Relaxed structures from a DFT study of the reaction O-In(acac)2* + H2O → O-In(OH)(acac)* + Hacac (co-reactant's ligand exchange; following O-H* + In(acac)3 → O-In(acac)2* + Hacac; the grafted In is bonded to two O of the surface) on amorphous InGaZnO4 with 6.9 OH per nm²

They can include metastable forms and reference structures, such as a clean host or a free molecule. Learned potentials proposed many of the starting structures, and made any amorphous part.

A slab (C10Ga12H29In13O60Zn12), relaxed in r2SCAN+rVV10 with the first 49 atoms held:
136
Lattice="10.829 0 0 0.3179 10.7511 0 0 0 30" pbc="T T F"
H 6.159 1.301 6.038
H 9.985 6.903 6
O 6.706 1.677 6.732
H 1.831 8.44 6.737
O 10.09 6.826 6.95
O 8.868 9.608 7.05
H 6.772 5.285 7.134
O 2.513 8.651 7.381
H 3.297 10.146 7.561
Zn 3.717 7.121 7.902
Zn 6.086 3.032 8.03
O 6.423 4.947 7.963
O 2.601 5.678 8.016
In 7.698 0.346 8.124
Zn 0.766 6.134 8.088
Ga 9.493 8.29 8.071
O 3.888 10.652 8.162
O 5.386 7.717 8.442
O 4.489 2.702 9.114
O 0.259 7.92 9.051
O 1.716 3.176 9.243
Zn 1.709 9.127 9.236
Ga 4.83 9.322 9.173
O 7.258 2.042 9.269
In 2.622 1.39 9.402
H 9.552 5.044 9.396
O 10.501 5.272 9.447
O 6.345 10.305 9.376
O 8.415 7.617 9.45
In 3.377 4.463 9.578
In 6.727 6.307 9.645
O 9.246 10.389 9.787
O 0.994 0.127 9.881
O 3.435 8.629 10.243
In 5.629 1.426 10.6
O 8.09 4.944 10.619
O 4.987 5.459 10.582
Ga 10.218 0.599 10.681
O 9.913 2.411 10.734
Zn 8.079 2.971 10.749
In 10.23 7.105 10.838
In 7.68 9.351 10.783
In 0.573 3.853 10.89
O 3.678 0.929 11.12
O 2.184 5.177 11.183
Zn 4.381 7.154 11.381
O 6.287 7.765 11.385
O 6.467 2.804 11.964
Zn 2.419 8.977 11.968
O 0.545 8.52 11.92
O 6.557 0.074 11.965
O 1.529 2.29 12.166
O 10.397 5.533 12.191
Zn 5.68 4.578 12.29
Ga 8.679 4.982 12.433
O 9.979 0.343 12.529
O 8.748 8.312 12.466
Ga 2.922 1.215 12.86
O 3.321 7.345 12.909
Ga 7.105 7.535 13.073
Ga 10.227 9.344 13.134
O 8.899 3.317 13.208
O 7.17 5.712 13.199
In 2.318 5.437 13.254
O 3.071 10.135 13.297
In 10.757 2.158 13.518
In 6.549 1.308 13.579
O 4.269 4.633 13.646
O 4.438 1.684 13.904
Zn 4.183 8.619 14.139
O 6.071 8.454 14.262
O 0.995 4.025 14.363
O 1.564 1.265 14.679
O 1.165 6.616 14.655
Ga 4.708 3.283 14.792
O 7.507 0.018 14.877
O 10.723 9.644 14.889
Zn 1.818 10.126 14.908
O 6.587 2.997 15.027
Ga 8.384 3.462 15.01
H 1.699 7.263 15.162
O 9.108 5.108 15.449
O 9.687 2.201 15.463
Ga 0.184 5.278 15.546
O 2.886 8.634 15.587
Ga 7.121 9.231 15.596
H 4.85 6.152 15.711
Zn 9.161 0.429 15.816
O 8.403 7.939 15.773
In 1.501 2.634 16.2
O 3.595 3.326 16.286
H 3.083 8.721 16.527
Zn 10.334 8.675 16.595
H 3.48 4.23 16.653
Ga 8.684 6.42 16.731
C 5.149 6.3 16.753
H 5.864 7.114 16.836
O 0.647 4.287 17.054
H 5.648 5.394 17.114
O 10.532 6.784 17.068
O 6.25 9.569 17.157
H 5.875 10.455 17.159
O 2.921 5.846 17.34
O 9.364 10.192 17.467
C 3.948 6.556 17.602
O 1.2 9.497 17.568
O 1.192 1.264 17.746
H 8.444 10.028 17.72
H 1.245 10.514 17.701
O 7.765 5.863 18.16
H 0.556 1.667 18.351
H 1.201 9.074 18.438
In 1.017 5.757 18.473
C 4.02 7.527 18.613
H 4.966 8.041 18.71
H 8.433 5.711 18.848
O 1.771 7.497 19.45
C 2.987 7.928 19.456
H 8.057 3.578 19.573
O 10.155 5.215 19.71
H 2.89 1.796 19.81
O 2.114 4.452 19.795
C 10.029 4.039 20.207
H 2.584 9.865 20.238
C 1.619 3.4 20.304
C 3.247 9.02 20.45
H 4.278 9.364 20.426
C 0.245 3.152 20.481
C 8.62 3.624 20.509
C 2.606 2.347 20.712
H 10.802 2.204 20.925
H 8.567 2.66 21.01
H 3.502 2.819 21.113
H 8.141 4.389 21.124
H 2.192 1.643 21.432
H 2.996 8.661 21.45

A slab (C10Ga12H29In13O60Zn12), relaxed in r2SCAN+rVV10 with the first 49 atoms held:
136
Lattice="10.829 0 0 0.3179 10.7511 0 0 0 30" pbc="T T F"
H 6.159 1.301 6.038
H 9.985 6.903 6
O 6.706 1.677 6.732
H 1.832 8.44 6.737
O 10.09 6.826 6.95
O 8.868 9.608 7.05
H 6.772 5.285 7.134
O 2.513 8.651 7.381
H 3.297 10.146 7.561
Zn 3.717 7.121 7.902
Zn 6.086 3.032 8.03
O 6.423 4.947 7.963
O 2.601 5.678 8.016
In 7.698 0.346 8.124
Zn 0.766 6.134 8.088
Ga 9.493 8.29 8.071
O 3.888 10.652 8.162
O 5.386 7.717 8.442
O 4.489 2.702 9.114
O 0.259 7.92 9.051
O 1.716 3.176 9.243
Zn 1.709 9.127 9.236
Ga 4.83 9.322 9.173
O 7.258 2.042 9.269
In 2.622 1.39 9.402
H 9.552 5.044 9.396
O 10.501 5.272 9.447
O 8.415 7.617 9.45
O 6.345 10.305 9.376
In 3.377 4.463 9.578
In 6.727 6.307 9.645
O 9.246 10.39 9.787
O 0.994 0.127 9.881
O 3.435 8.628 10.243
In 5.629 1.426 10.6
O 8.09 4.944 10.619
O 4.987 5.459 10.582
Ga 10.218 0.599 10.681
O 9.913 2.411 10.734
Zn 8.079 2.971 10.749
In 10.23 7.105 10.838
In 7.68 9.351 10.783
In 0.573 3.853 10.89
O 3.678 0.929 11.12
O 2.184 5.177 11.183
Zn 4.381 7.154 11.381
O 6.286 7.765 11.385
O 6.467 2.804 11.964
Zn 2.419 8.978 11.968
O 0.556 8.508 11.892
O 6.578 0.071 11.969
O 1.532 2.304 12.091
O 10.394 5.547 12.205
Zn 5.671 4.571 12.288
Ga 8.676 4.989 12.43
O 9.973 0.341 12.535
O 8.752 8.325 12.487
Ga 2.896 1.19 12.868
O 3.302 7.324 12.908
Ga 7.089 7.545 13.072
Ga 10.281 9.339 13.109
O 8.91 3.3 13.166
O 7.177 5.719 13.214
In 2.315 5.443 13.264
O 3.023 10.114 13.338
In 10.776 2.184 13.458
In 6.545 1.272 13.587
O 4.255 4.593 13.635
O 4.457 1.644 13.88
O 5.994 8.441 14.225
Zn 4.077 8.614 14.175
O 0.984 4.058 14.37
O 1.644 1.37 14.509
Ga 4.719 3.243 14.765
O 1.193 6.644 14.76
O 10.781 9.605 14.877
O 7.451 0.02 15.009
O 6.605 2.953 15.016
Ga 8.397 3.386 14.958
Zn 1.878 10.327 15.218
H 1.755 7.258 15.278
O 9.714 2.15 15.436
O 9.113 5.023 15.412
Ga 0.195 5.281 15.595
Ga 6.95 9.233 15.598
Zn 9.222 0.342 15.718
O 2.869 8.699 15.741
O 8.287 7.968 15.753
In 1.589 2.638 16.139
O 3.681 3.202 16.301
Zn 10.202 8.454 16.337
Ga 8.426 6.328 16.546
H 3.398 8.781 16.543
H 3.804 4.078 16.763
O 10.258 6.652 17.047
O 5.813 9.504 16.988
O 1.448 0.731 17.08
O 0.896 4.351 17.059
H 5.656 10.447 17.103
O 4.244 5.613 17.21
O 9.892 10.113 17.394
H 5.178 5.77 17.453
H 0.625 0.559 17.56
H 7.585 2.662 17.552
O 7.05 5.843 17.599
H 3.668 5.992 17.893
H 9.156 10.031 18.008
H 7.427 5.244 18.259
H 4.06 8.132 18.42
C 7.866 2.421 18.582
H 3.138 9.654 18.572
H 7.897 1.34 18.699
In 0.258 5.462 18.702
O 9.201 4.349 18.797
C 9.166 3.079 18.947
O 2.066 6.666 18.876
C 3.327 8.673 19.016
H 7.073 2.824 19.219
C 2.046 7.909 19.177
H 10.035 1.228 19.492
C 10.205 2.296 19.459
H 2.117 1.313 19.708
C 0.939 8.61 19.678
H 1.069 9.677 19.793
C 0.594 2.753 19.994
O 0.982 3.963 20.045
H 3.766 8.848 20.003
O 10.217 6.842 20.059
C 10.549 8.073 20.101
H 8.573 8.854 20.146
C 1.552 1.736 20.546
C 9.511 8.982 20.693
H 9.81 10.028 20.685
H 1.035 0.917 21.046
H 2.249 2.216 21.23
H 9.31 8.673 21.722

A slab (C10Ga12H27In13O59Zn12), relaxed in r2SCAN+rVV10 with the first 49 atoms held:
133
Lattice="10.829 0 0 0.3179 10.7511 0 0 0 30" pbc="T T F"
H 6.159 1.301 6.038
H 9.985 6.903 6
O 6.706 1.677 6.732
H 1.831 8.44 6.737
O 10.09 6.826 6.95
O 8.868 9.608 7.05
H 6.772 5.285 7.134
O 2.513 8.651 7.381
H 3.297 10.146 7.561
Zn 3.717 7.121 7.902
Zn 6.086 3.032 8.03
O 6.423 4.947 7.963
O 2.601 5.678 8.016
In 7.698 0.346 8.124
Zn 0.766 6.134 8.088
Ga 9.493 8.29 8.071
O 3.888 10.652 8.162
O 5.386 7.717 8.442
O 4.489 2.702 9.114
O 0.259 7.92 9.051
O 1.716 3.176 9.243
Zn 1.709 9.127 9.236
Ga 4.83 9.322 9.173
O 7.258 2.042 9.269
In 2.622 1.39 9.402
H 9.552 5.044 9.396
O 10.501 5.272 9.447
O 6.345 10.305 9.376
O 8.415 7.617 9.45
In 3.377 4.463 9.578
In 6.727 6.307 9.645
O 9.246 10.389 9.787
O 0.994 0.127 9.881
O 3.435 8.629 10.243
In 5.629 1.426 10.6
O 8.09 4.944 10.619
O 4.987 5.459 10.582
Ga 10.218 0.599 10.681
O 9.913 2.411 10.734
Zn 8.079 2.971 10.749
In 10.23 7.105 10.838
In 7.68 9.351 10.783
In 0.573 3.853 10.89
O 3.678 0.929 11.12
O 2.184 5.177 11.183
Zn 4.381 7.154 11.381
O 6.287 7.765 11.385
O 6.467 2.804 11.964
Zn 2.419 8.977 11.968
O 0.557 8.513 11.886
O 6.57 0.07 11.977
O 1.528 2.29 12.07
O 10.386 5.543 12.199
Zn 5.67 4.568 12.292
Ga 8.669 4.986 12.433
O 9.954 0.338 12.525
O 8.751 8.313 12.488
Ga 2.894 1.189 12.866
O 3.327 7.33 12.919
Ga 7.087 7.534 13.064
Ga 10.272 9.337 13.102
O 8.892 3.314 13.198
O 7.164 5.713 13.203
In 2.327 5.436 13.253
O 3.07 10.105 13.325
In 10.754 2.184 13.428
In 6.551 1.272 13.602
O 4.272 4.615 13.663
O 4.451 1.653 13.9
Zn 4.128 8.63 14.177
O 0.974 4.028 14.322
O 6.048 8.406 14.28
O 1.614 1.334 14.469
O 1.198 6.59 14.706
Ga 4.706 3.248 14.789
O 10.783 9.593 14.858
O 6.595 2.952 15.038
Ga 8.394 3.408 15.003
O 7.822 10.733 14.977
H 1.732 7.237 15.216
Zn 1.89 10.293 15.185
O 9.717 2.149 15.426
O 9.083 5.07 15.446
Ga 0.178 5.229 15.545
Ga 7.02 9.214 15.646
Zn 9.251 0.335 15.72
O 2.852 8.658 15.694
H 4.9 6.241 15.847
O 8.329 7.958 16
In 1.494 2.554 16.124
O 3.578 3.274 16.279
Zn 10.294 8.472 16.371
H 3.266 8.717 16.566
H 3.468 4.168 16.675
Ga 8.634 6.32 16.772
C 5.114 6.337 16.917
O 1.463 0.65 17.045
O 0.637 4.168 17.029
O 10.507 6.671 17.027
O 5.849 9.594 16.979
H 5.706 10.543 17.04
H 5.835 7.13 17.092
H 5.556 5.399 17.267
O 2.899 5.757 17.416
O 10.056 10.154 17.397
H 0.64 0.421 17.505
C 3.845 6.582 17.665
H 9.403 10.106 18.101
O 7.757 5.699 18.196
In 0.982 5.631 18.475
C 3.755 7.672 18.538
H 4.632 8.301 18.6
H 8.442 5.508 18.859
O 1.497 7.491 19.328
C 2.626 8.088 19.257
H 2.252 10.163 19.333
H 8.062 3.343 19.467
H 3.048 1.801 19.708
O 10.12 5.021 19.674
O 2.09 4.357 19.808
C 2.692 9.398 19.982
C 10.02 3.825 20.134
H 3.717 9.694 20.199
C 1.622 3.262 20.253
C 0.257 2.963 20.397
C 8.62 3.364 20.407
C 2.643 2.23 20.63
H 10.838 1.985 20.785
H 8.588 2.383 20.874
H 2.103 9.348 20.897
H 8.119 4.092 21.048
H 2.227 1.427 21.234
H 3.468 2.712 21.154

A slab (C10Ga12H27In13O59Zn12), relaxed in r2SCAN+rVV10 with the first 49 atoms held:
133
Lattice="10.829 0 0 0.3179 10.7511 0 0 0 30" pbc="T T F"
H 6.159 1.301 6.038
H 9.985 6.903 6
O 6.706 1.677 6.732
H 1.832 8.44 6.737
O 10.09 6.826 6.95
O 8.868 9.608 7.05
H 6.772 5.285 7.134
O 2.513 8.651 7.381
H 3.297 10.146 7.561
Zn 3.717 7.121 7.902
Zn 6.086 3.032 8.03
O 6.423 4.947 7.963
O 2.601 5.678 8.016
In 7.698 0.346 8.124
Zn 0.766 6.134 8.088
Ga 9.493 8.29 8.071
O 3.888 10.652 8.162
O 5.386 7.717 8.442
O 4.489 2.702 9.114
O 0.259 7.92 9.051
O 1.716 3.176 9.243
Zn 1.709 9.127 9.236
Ga 4.83 9.322 9.173
O 7.258 2.042 9.269
In 2.622 1.39 9.402
H 9.552 5.044 9.396
O 10.501 5.272 9.447
O 8.415 7.617 9.45
O 6.345 10.305 9.376
In 3.377 4.463 9.578
In 6.727 6.307 9.645
O 9.246 10.39 9.787
O 0.994 0.127 9.881
O 3.435 8.628 10.243
In 5.629 1.426 10.6
O 8.09 4.944 10.619
O 4.987 5.459 10.582
Ga 10.218 0.599 10.681
O 9.913 2.411 10.734
Zn 8.079 2.971 10.749
In 10.23 7.105 10.838
In 7.68 9.351 10.783
In 0.573 3.853 10.89
O 3.678 0.929 11.12
O 2.184 5.177 11.183
Zn 4.381 7.154 11.381
O 6.286 7.765 11.385
O 6.467 2.804 11.964
Zn 2.419 8.978 11.968
O 0.557 8.513 11.887
O 6.57 0.07 11.977
O 1.528 2.29 12.071
O 10.386 5.543 12.199
Zn 5.671 4.568 12.292
Ga 8.67 4.986 12.432
O 9.955 0.338 12.525
O 8.751 8.313 12.488
Ga 2.894 1.189 12.867
O 3.327 7.33 12.918
Ga 7.086 7.534 13.064
Ga 10.273 9.337 13.102
O 8.892 3.313 13.197
O 7.165 5.712 13.203
In 2.328 5.437 13.253
O 3.07 10.106 13.325
In 10.754 2.184 13.43
In 6.551 1.272 13.602
O 4.273 4.616 13.663
O 4.451 1.655 13.9
Zn 4.127 8.631 14.176
O 0.975 4.029 14.322
O 6.047 8.404 14.28
O 1.615 1.334 14.471
O 1.203 6.589 14.71
Ga 4.707 3.249 14.789
O 10.783 9.593 14.859
O 6.596 2.953 15.038
Ga 8.394 3.409 15.002
O 7.821 10.734 14.977
H 1.734 7.237 15.219
Zn 1.889 10.294 15.189
O 9.716 2.15 15.426
O 9.083 5.072 15.441
Ga 0.178 5.23 15.545
Ga 7.018 9.215 15.644
Zn 9.251 0.336 15.721
O 2.852 8.659 15.694
H 4.894 6.237 15.849
O 8.326 7.959 16.001
In 1.496 2.556 16.124
O 3.579 3.275 16.28
Zn 10.293 8.472 16.372
H 3.27 8.718 16.565
H 3.469 4.169 16.677
Ga 8.632 6.32 16.769
C 5.11 6.339 16.918
O 1.461 0.653 17.048
O 0.636 4.167 17.029
O 10.505 6.67 17.026
O 5.84 9.599 16.971
H 5.711 10.55 17.04
H 5.829 7.135 17.088
H 5.558 5.404 17.271
O 2.899 5.752 17.422
O 10.053 10.155 17.397
H 0.637 0.428 17.509
C 3.842 6.582 17.668
H 9.4 10.106 18.1
O 7.754 5.692 18.189
In 0.98 5.63 18.477
C 3.749 7.675 18.536
H 4.624 8.307 18.594
H 8.439 5.498 18.851
C 2.617 8.095 19.248
O 1.489 7.496 19.321
H 2.33 10.186 19.257
H 8.074 3.312 19.409
H 3.084 1.828 19.733
O 10.113 5.008 19.666
O 2.084 4.361 19.816
C 2.68 9.415 19.953
C 10.016 3.807 20.112
H 3.698 9.671 20.244
C 1.62 3.262 20.255
C 0.256 2.951 20.381
C 8.616 3.331 20.359
C 2.645 2.24 20.647
H 10.841 1.968 20.76
H 8.586 2.345 20.817
H 2.021 9.409 20.821
H 8.097 4.049 20.998
H 2.224 1.424 21.229
H 3.448 2.727 21.2

A slab (C10Ga12H27In13O59Zn12), relaxed in r2SCAN+rVV10 with the first 49 atoms held:
133
Lattice="10.829 0 0 0.3179 10.7511 0 0 0 30" pbc="T T F"
H 6.159 1.301 6.038
H 9.985 6.903 6
O 6.706 1.677 6.732
H 1.832 8.44 6.737
O 10.09 6.826 6.95
O 8.868 9.608 7.05
H 6.772 5.285 7.134
O 2.513 8.651 7.381
H 3.297 10.146 7.561
Zn 3.717 7.121 7.902
Zn 6.086 3.032 8.03
O 6.423 4.947 7.963
O 2.601 5.678 8.016
In 7.698 0.346 8.124
Zn 0.766 6.134 8.088
Ga 9.493 8.29 8.071
O 3.888 10.652 8.162
O 5.386 7.717 8.442
O 4.489 2.702 9.114
O 0.259 7.92 9.051
O 1.716 3.176 9.243
Zn 1.709 9.127 9.236
Ga 4.83 9.322 9.173
O 7.258 2.042 9.269
In 2.622 1.39 9.402
H 9.552 5.044 9.396
O 10.501 5.272 9.447
O 8.415 7.617 9.45
O 6.345 10.305 9.376
In 3.377 4.463 9.578
In 6.727 6.307 9.645
O 9.246 10.39 9.787
O 0.994 0.127 9.881
O 3.435 8.628 10.243
In 5.629 1.426 10.6
O 8.09 4.944 10.619
O 4.987 5.459 10.582
Ga 10.218 0.599 10.681
O 9.913 2.411 10.734
Zn 8.079 2.971 10.749
In 10.23 7.105 10.838
In 7.68 9.351 10.783
In 0.573 3.853 10.89
O 3.678 0.929 11.12
O 2.184 5.177 11.183
Zn 4.381 7.154 11.381
O 6.286 7.765 11.385
O 6.467 2.804 11.964
Zn 2.419 8.978 11.968
O 0.558 8.506 11.892
O 6.576 0.072 11.97
O 1.537 2.304 12.083
O 10.392 5.541 12.202
Zn 5.671 4.574 12.291
Ga 8.676 4.982 12.436
O 9.971 0.338 12.532
O 8.756 8.32 12.48
Ga 2.896 1.192 12.869
O 3.306 7.325 12.909
Ga 7.094 7.542 13.07
Ga 10.28 9.335 13.11
O 8.899 3.285 13.169
O 7.174 5.716 13.208
In 2.312 5.443 13.261
O 3.033 10.114 13.333
In 10.77 2.184 13.436
In 6.55 1.275 13.587
O 4.264 4.612 13.66
O 4.455 1.654 13.889
O 6.007 8.446 14.221
Zn 4.094 8.624 14.167
O 0.973 4.059 14.358
O 1.629 1.358 14.495
Ga 4.729 3.249 14.772
O 1.217 6.639 14.76
O 10.785 9.596 14.874
O 7.47 0.026 15
O 6.609 2.95 15.025
Ga 8.405 3.39 14.97
Zn 1.882 10.308 15.208
H 1.767 7.268 15.272
O 9.738 2.157 15.448
O 9.122 5.036 15.37
Ga 0.197 5.291 15.595
Ga 6.963 9.239 15.597
Zn 9.239 0.341 15.715
O 8.299 7.975 15.746
O 2.892 8.69 15.737
In 1.478 2.601 16.133
O 3.631 3.196 16.29
Zn 10.206 8.446 16.346
Ga 8.426 6.324 16.534
H 3.415 8.8 16.541
H 3.672 3.997 16.829
O 10.268 6.634 17.026
O 5.796 9.541 16.953
O 1.422 0.69 17.057
O 0.892 4.337 17.052
H 5.672 10.487 17.077
O 9.919 10.113 17.387
H 7.604 2.539 17.532
H 0.617 0.48 17.554
O 7.064 5.804 17.555
H 9.208 10.045 18.031
H 7.437 5.209 18.22
H 4.013 7.98 18.46
C 7.855 2.353 18.581
H 3.148 9.547 18.587
In 0.22 5.424 18.714
H 7.863 1.279 18.761
O 9.192 4.279 18.776
C 9.157 3.011 18.941
O 1.999 6.602 18.9
C 3.305 8.566 19.043
H 7.054 2.805 19.172
C 2.002 7.837 19.206
H 10.028 1.164 19.498
C 10.197 2.232 19.453
H 2.09 1.234 19.708
C 0.904 8.558 19.71
H 1.054 9.62 19.848
C 0.585 2.696 19.987
O 0.965 3.907 20.033
O 10.141 6.812 20.037
H 3.746 8.741 20.029
C 10.501 8.037 20.107
H 8.542 8.868 20.126
C 1.545 1.685 20.545
C 9.468 8.953 20.702
H 9.794 9.991 20.74
H 1.03 0.883 21.075
H 2.259 2.174 21.204
H 9.232 8.614 21.712

A slab (C5Ga12H21In13O58Zn12), relaxed in r2SCAN+rVV10 with the first 49 atoms held:
121
Lattice="10.829 0 0 0.3179 10.7511 0 0 0 30" pbc="T T F"
H 6.159 1.301 6.038
H 9.985 6.903 6
O 6.706 1.677 6.732
H 1.831 8.44 6.737
O 10.09 6.826 6.95
O 8.868 9.608 7.05
H 6.772 5.285 7.134
O 2.513 8.651 7.381
H 3.297 10.146 7.561
Zn 3.717 7.121 7.902
Zn 6.086 3.032 8.03
O 6.423 4.947 7.963
O 2.601 5.678 8.016
In 7.698 0.346 8.124
Zn 0.766 6.134 8.088
Ga 9.493 8.29 8.071
O 3.888 10.652 8.162
O 5.386 7.717 8.442
O 4.489 2.702 9.114
O 0.259 7.92 9.051
O 1.716 3.176 9.243
Zn 1.709 9.127 9.236
Ga 4.83 9.322 9.173
O 7.258 2.042 9.269
In 2.622 1.39 9.402
H 9.552 5.044 9.396
O 10.501 5.272 9.447
O 6.345 10.305 9.376
O 8.415 7.617 9.45
In 3.377 4.463 9.578
In 6.727 6.307 9.645
O 9.246 10.389 9.787
O 0.994 0.127 9.881
O 3.435 8.629 10.243
In 5.629 1.426 10.6
O 8.09 4.944 10.619
O 4.987 5.459 10.582
Ga 10.218 0.599 10.681
O 9.913 2.411 10.734
Zn 8.079 2.971 10.749
In 10.23 7.105 10.838
In 7.68 9.351 10.783
In 0.573 3.853 10.89
O 3.678 0.929 11.12
O 2.184 5.177 11.183
Zn 4.381 7.154 11.381
O 6.287 7.765 11.385
O 6.467 2.804 11.964
Zn 2.419 8.977 11.968
O 0.553 8.517 11.887
O 6.571 0.069 11.979
O 1.529 2.292 12.067
O 10.386 5.545 12.201
Zn 5.671 4.566 12.295
Ga 8.669 4.987 12.431
O 9.947 0.343 12.524
O 8.746 8.314 12.492
Ga 2.893 1.189 12.869
O 3.327 7.331 12.914
Ga 7.081 7.531 13.064
Ga 10.265 9.342 13.1
O 8.892 3.317 13.201
In 2.341 5.43 13.25
O 7.165 5.711 13.203
O 3.066 10.104 13.331
In 10.752 2.185 13.424
In 6.548 1.269 13.606
O 4.28 4.615 13.677
O 4.451 1.658 13.899
Zn 4.118 8.626 14.183
O 0.967 4.028 14.322
O 6.038 8.386 14.287
O 1.615 1.339 14.465
O 1.248 6.575 14.715
Ga 4.712 3.245 14.8
O 10.762 9.605 14.857
O 6.601 2.951 15.037
Ga 8.397 3.421 15.007
O 7.799 10.721 14.993
H 1.746 7.268 15.201
Zn 1.875 10.298 15.192
O 9.723 2.162 15.429
O 9.089 5.083 15.449
Ga 0.182 5.247 15.532
Zn 9.225 0.359 15.723
O 2.83 8.644 15.693
Ga 6.985 9.206 15.662
In 1.473 2.568 16.117
H 4.786 6.124 16.103
O 8.278 7.949 16.071
O 3.577 3.236 16.287
Zn 10.233 8.51 16.369
H 3.246 8.684 16.565
H 3.531 4.058 16.815
Ga 8.636 6.305 16.81
O 5.754 9.581 16.942
O 1.415 0.657 17.022
O 0.693 4.224 17.03
O 10.514 6.712 16.979
H 5.651 10.53 17.054
C 5.057 6.27 17.157
H 5.751 7.103 17.238
O 10.026 10.182 17.399
H 0.592 0.431 17.485
H 5.558 5.367 17.518
O 2.955 5.561 17.935
C 3.816 6.52 17.952
H 9.388 10.159 18.117
O 7.864 5.598 18.247
In 0.861 5.707 18.487
H 4.496 8.427 18.541
C 3.665 7.737 18.614
H 8.571 5.312 18.858
H 2.35 10.276 19.09
C 2.528 8.179 19.309
O 1.441 7.525 19.451
O 10.323 5.07 19.824
C 2.551 9.557 19.894
H 3.532 9.797 20.302
H 10.324 5.616 20.616
H 1.782 9.659 20.656

A slab (C5Ga12H21In13O58Zn12), relaxed in r2SCAN+rVV10 with the first 49 atoms held:
121
Lattice="10.829 0 0 0.3179 10.7511 0 0 0 30" pbc="T T F"
H 6.159 1.301 6.038
H 9.985 6.903 6
O 6.706 1.677 6.732
H 1.831 8.44 6.737
O 10.09 6.826 6.95
O 8.868 9.608 7.05
H 6.772 5.285 7.134
O 2.513 8.651 7.381
H 3.297 10.146 7.561
Zn 3.717 7.121 7.902
Zn 6.086 3.032 8.03
O 6.423 4.947 7.963
O 2.601 5.678 8.016
In 7.698 0.346 8.124
Zn 0.766 6.134 8.088
Ga 9.493 8.29 8.071
O 3.888 10.652 8.162
O 5.386 7.717 8.442
O 4.489 2.702 9.114
O 0.259 7.92 9.051
O 1.716 3.176 9.243
Zn 1.709 9.127 9.236
Ga 4.83 9.322 9.173
O 7.258 2.042 9.269
In 2.622 1.39 9.402
H 9.552 5.044 9.396
O 10.501 5.272 9.447
O 6.345 10.305 9.376
O 8.415 7.617 9.45
In 3.377 4.463 9.578
In 6.727 6.307 9.645
O 9.246 10.389 9.787
O 0.994 0.127 9.881
O 3.435 8.629 10.243
In 5.629 1.426 10.6
O 8.09 4.944 10.619
O 4.987 5.459 10.582
Ga 10.218 0.599 10.681
O 9.913 2.411 10.734
Zn 8.079 2.971 10.749
In 10.23 7.105 10.838
In 7.68 9.351 10.783
In 0.573 3.853 10.89
O 3.678 0.929 11.12
O 2.184 5.177 11.183
Zn 4.381 7.154 11.381
O 6.287 7.765 11.385
O 6.467 2.804 11.964
Zn 2.419 8.977 11.968
O 0.553 8.517 11.888
O 6.571 0.069 11.979
O 1.528 2.293 12.069
O 10.387 5.546 12.201
Zn 5.672 4.567 12.294
Ga 8.671 4.987 12.431
O 9.947 0.342 12.524
O 8.747 8.314 12.491
Ga 2.893 1.188 12.869
O 3.325 7.33 12.913
Ga 7.082 7.531 13.064
Ga 10.266 9.342 13.1
O 8.893 3.318 13.202
O 7.167 5.71 13.204
In 2.339 5.429 13.251
O 3.069 10.103 13.33
In 10.752 2.183 13.425
In 6.546 1.268 13.606
O 4.28 4.617 13.675
O 4.451 1.659 13.9
Zn 4.119 8.623 14.182
O 0.966 4.026 14.327
O 6.038 8.384 14.286
O 1.617 1.336 14.464
O 1.26 6.564 14.732
Ga 4.715 3.248 14.798
O 10.766 9.604 14.856
O 6.602 2.951 15.038
Ga 8.398 3.419 15.007
O 7.798 10.72 14.992
H 1.756 7.263 15.213
Zn 1.88 10.296 15.192
O 9.72 2.158 15.429
O 9.089 5.077 15.464
Ga 0.186 5.241 15.547
Zn 9.225 0.354 15.722
O 2.834 8.644 15.694
Ga 6.987 9.203 15.66
In 1.485 2.569 16.112
H 4.811 6.14 16.121
O 8.287 7.95 16.057
O 3.583 3.243 16.287
Zn 10.243 8.508 16.369
H 3.255 8.685 16.566
H 3.532 4.069 16.809
Ga 8.637 6.31 16.813
O 5.758 9.577 16.941
O 1.422 0.659 17.023
O 0.699 4.213 17.043
O 10.515 6.71 16.983
H 5.659 10.527 17.058
C 5.07 6.275 17.18
H 5.771 7.099 17.278
O 10.031 10.18 17.399
H 0.599 0.427 17.482
H 5.555 5.364 17.541
O 2.952 5.579 17.924
C 3.819 6.533 17.957
H 9.393 10.142 18.117
O 7.871 5.638 18.27
In 0.867 5.724 18.495
C 3.666 7.748 18.619
H 4.506 8.429 18.568
H 8.58 5.438 18.911
H 2.42 10.309 19.058
C 2.514 8.206 19.281
O 1.412 7.573 19.386
H 10.299 4.151 19.88
O 10.345 5.112 19.861
C 2.542 9.582 19.87
H 3.5 9.786 20.347
H 1.727 9.704 20.58
